Relaxed surfaces of CdPAs (P41212)

Miller indices refer to the conventional cell with roughly a = 5.5 Å, c = 20.3 Å. A slab's termination, or an adsorbate's site, needn't be the most stable one. Unless it was free, the lattice is the bulk crystal's, which may come from another functional.

A (001) slab (8 As, 8 Cd and 8 P atoms), relaxed in r2SCAN:
24
Lattice="5.4807 0 0 0 5.4807 0 0 0 32.5788" pbc="T T F"
As 4.199 3.919 7.177
Cd 0.521 2.028 7.595
P 5.339 5.298 8.618
P 2.698 2.851 8.657
As 1.608 4.419 9.928
Cd 3.478 0.836 10.106
Cd 0.899 3.433 12.281
As 4.485 1.547 12.454
P 2.876 2.581 13.715
P 5.406 5.321 13.766
As 3.798 4.285 15.027
Cd 1.907 0.692 15.198
Cd 4.789 3.574 17.381
As 1.195 1.682 17.552
P 0.16 0.074 18.813
P 2.899 2.605 18.864
As 3.934 0.995 20.125
Cd 2.048 4.582 20.297
Cd 4.645 2.002 22.472
As 1.062 3.873 22.651
P 2.63 2.783 23.922
P 0.183 0.142 23.961
Cd 3.452 4.959 24.984
As 1.562 1.281 25.402
